Relaxed crystal structures

NbRh7 (Fm-3m), relaxed in r2SCAN:
{"group": "Fm-3m", "cell": {"a": 7.67}, "sites": [["Nb", "4a", 0, 0, 0], ["Rh", "4b", 0.5, 0.5, 0.5], ["Rh", "24d", 0, 0.25, 0.25]]}

LuRh7 (Fm-3m), relaxed in r2SCAN:
{"group": "Fm-3m", "cell": {"a": 7.756}, "sites": [["Lu", "4a", 0, 0, 0], ["Rh", "4b", 0.5, 0.5, 0.5], ["Rh", "24d", 0, 0.25, 0.25]]}

ScRh7 (Fm-3m), relaxed in r2SCAN:
{"group": "Fm-3m", "cell": {"a": 7.68}, "sites": [["Sc", "4a", 0, 0, 0], ["Rh", "4b", 0.5, 0.5, 0.5], ["Rh", "24d", 0, 0.25, 0.25]]}

Rh7Sb (Fm-3m), relaxed in r2SCAN:
{"group": "Fm-3m", "cell": {"a": 7.724}, "sites": [["Rh", "4a", 0, 0, 0], ["Rh", "24d", 0, 0.25, 0.25], ["Sb", "4b", 0.5, 0.5, 0.5]]}

Rh7Zn (Fm-3m), relaxed in r2SCAN:
{"group": "Fm-3m", "cell": {"a": 7.59}, "sites": [["Zn", "4a", 0, 0, 0], ["Rh", "4b", 0.5, 0.5, 0.5], ["Rh", "24d", 0, 0.25, 0.25]]}

Rh7Sn (Fm-3m), relaxed in r2SCAN:
{"group": "Fm-3m", "cell": {"a": 7.72}, "sites": [["Rh", "4a", 0, 0, 0], ["Rh", "24d", 0, 0.25, 0.25], ["Sn", "4b", 0.5, 0.5, 0.5]]}

Rh7In (Fm-3m), relaxed in r2SCAN:
{"group": "Fm-3m", "cell": {"a": 7.715}, "sites": [["Rh", "4a", 0, 0, 0], ["Rh", "24d", 0, 0.25, 0.25], ["In", "4b", 0.5, 0.5, 0.5]]}

ZrRh7 (Fm-3m), relaxed in r2SCAN:
{"group": "Fm-3m", "cell": {"a": 7.726}, "sites": [["Zr", "4a", 0, 0, 0], ["Rh", "4b", 0.5, 0.5, 0.5], ["Rh", "24d", 0, 0.25, 0.25]]}
